Relaxed surfaces of Sr3Mg2CdZn3Sb6 (Cm)

Miller indices refer to the conventional cell with roughly a = 8.0 Å, b = 13.9 Å, c = 15.6 Å, beta = 90.0°. A slab's termination, or an adsorbate's site, needn't be the most stable one. Unless it was free, the lattice is the bulk crystal's, which may come from another functional.

A (001) slab (2 Cd, 4 Mg, 12 Sb, 6 Sr and 6 Zn atoms), relaxed in r2SCAN with the first 12 atoms held:
30
Lattice="7.9981 0 0 3.9997 6.9262 0 0 0 29.0614" pbc="T T F"
Sb 5.405 0.074 12.648
Sb 9.23 2.283 12.648
Sb 5.405 4.492 12.659
Zn 6.681 2.281 13.617
Cd 2.679 4.591 13.554
Cd 6.682 6.902 13.554
Mg 1.347 2.284 15.542
Mg 9.347 6.902 15.542
Mg 5.347 4.592 15.552
Sb 6.679 2.285 16.44
Sb 2.684 4.592 16.508
Sb 6.679 6.899 16.508
Mg 5.354 4.581 7.789
Zn 1.341 2.282 8.176
Zn 9.351 6.907 8.176
Sb 2.713 0.029 8.397
Sb 6.712 2.228 8.417
Sb 10.616 4.591 8.397
Sr 3.985 2.295 10.606
Sr 8.017 4.623 10.606
Sr 4.041 6.855 10.604
Sr 4.023 2.281 18.528
Sr 8.01 4.583 18.528
Sr 4.008 6.912 18.528
Sb 1.348 2.283 20.757
Sb 5.347 4.592 20.758
Sb 9.346 6.901 20.757
Zn 6.68 2.284 20.98
Zn 2.682 4.592 20.974
Zn 6.68 6.9 20.974
